Relaxed structures: ZnGa2O4

In ZnGa2O4, a fraction x of the Zn atoms was replaced by Cd. Every composition used one cell of 14 atoms with 2 of these sites, and the atoms and the lattice relaxed.

ZnGa2O4 (Imma), relaxed in HSE06:
{"group": "Imma", "cell": {"a": 5.818, "b": 5.936, "c": 8.332}, "sites": [["Ga", "4a", 0, 0, 0], ["Ga", "4e", 0, 0.25, 0.6349], ["O", "8h", 0, 0.0045, 0.235], ["O", "8i", 0.2351, 0.25, 0.9975], ["Zn", "4c", 0.25, 0.25, 0.25]]}

ZnGa2O4 (Imma), relaxed in HISS:
{"group": "Imma", "cell": {"a": 5.783, "b": 5.897, "c": 8.28}, "sites": [["Ga", "4a", 0, 0, 0], ["Ga", "4e", 0, 0.25, 0.6345], ["O", "8h", 0, 0.004, 0.235], ["O", "8i", 0.2352, 0.25, 0.9973], ["Zn", "4c", 0.25, 0.25, 0.25]]}

ZnCdGa4O8 (C2/m), relaxed in HSE06:
{"group": "C2/m", "cell": {"a": 10.259, "b": 6.047, "c": 5.906, "beta": 124.18}, "sites": [["Cd", "2c", 0, 0, 0.5], ["Ga", "4e", 0.25, 0.25, 0], ["Ga", "4i", 0.112, 0.5, 0.357], ["O", "4i", 0.2393, 0.5, 0.2177], ["O", "4i", 0.2449, 0.5, 0.753], ["O", "8j", 0.0195, 0.2536, 0.7837], ["Zn", "2a", 0, 0, 0]]}

ZnCdGa4O8 (C2/m), relaxed in PBEsol:
{"group": "C2/m", "cell": {"a": 10.268, "b": 6.057, "c": 5.901, "beta": 124.13}, "sites": [["Cd", "2c", 0, 0, 0.5], ["Ga", "4e", 0.25, 0.25, 0], ["Ga", "4i", 0.112, 0.5, 0.3578], ["O", "4i", 0.2397, 0.5, 0.2183], ["O", "4i", 0.246, 0.5, 0.7547], ["O", "8j", 0.0191, 0.2529, 0.7839], ["Zn", "2a", 0, 0, 0]]}

ZnCdGa4O8 (C2/m), relaxed in r2SCAN+D4:
{"group": "C2/m", "cell": {"a": 10.224, "b": 6.029, "c": 5.882, "beta": 124.06}, "sites": [["Cd", "2c", 0, 0, 0.5], ["Ga", "4e", 0.25, 0.25, 0], ["Ga", "4i", 0.1123, 0.5, 0.3578], ["O", "4i", 0.2394, 0.5, 0.2177], ["O", "4i", 0.2456, 0.5, 0.7534], ["O", "8j", 0.0193, 0.2539, 0.7842], ["Zn", "2a", 0, 0, 0]]}

ZnCdGa4O8 (C2/m), relaxed in HISS:
{"group": "C2/m", "cell": {"a": 10.192, "b": 6.006, "c": 5.871, "beta": 124.16}, "sites": [["Cd", "2c", 0, 0, 0.5], ["Ga", "4e", 0.25, 0.25, 0], ["Ga", "4i", 0.1122, 0.5, 0.357], ["O", "4i", 0.2392, 0.5, 0.2174], ["O", "4i", 0.2445, 0.5, 0.7522], ["O", "8j", 0.0197, 0.2541, 0.7837], ["Zn", "2a", 0, 0, 0]]}

CdGa2O4 (Imma), relaxed in PBEsol:
{"group": "Imma", "cell": {"a": 5.941, "b": 6.215, "c": 8.629}, "sites": [["Cd", "4c", 0.25, 0.25, 0.25], ["Ga", "4a", 0, 0, 0], ["Ga", "4e", 0, 0.25, 0.6403], ["O", "8h", 0, 0.0133, 0.7734], ["O", "8i", 0.2354, 0.25, 0.9894]]}

CdGa2O4 (Imma), relaxed in r2SCAN:
{"group": "Imma", "cell": {"a": 5.945, "b": 6.208, "c": 8.619}, "sites": [["Cd", "4c", 0.25, 0.25, 0.25], ["Ga", "4a", 0, 0, 0], ["Ga", "4e", 0, 0.25, 0.6404], ["O", "8h", 0, 0.0141, 0.7739], ["O", "8i", 0.2359, 0.25, 0.989]]}

CdGa2O4 (Imma), relaxed in r2SCAN+D4:
{"group": "Imma", "cell": {"a": 5.924, "b": 6.19, "c": 8.603}, "sites": [["Cd", "4c", 0.25, 0.25, 0.25], ["Ga", "4a", 0, 0, 0], ["Ga", "4e", 0, 0.25, 0.6402], ["O", "8h", 0, 0.0144, 0.7739], ["O", "8i", 0.236, 0.25, 0.9891]]}

CdGa2O4 (Imma), relaxed in HISS:
{"group": "Imma", "cell": {"a": 5.92, "b": 6.161, "c": 8.55}, "sites": [["Cd", "4c", 0.25, 0.25, 0.25], ["Ga", "4a", 0, 0, 0], ["Ga", "4e", 0, 0.25, 0.6405], ["O", "8h", 0, 0.0137, 0.7741], ["O", "8i", 0.2361, 0.25, 0.9886]]}
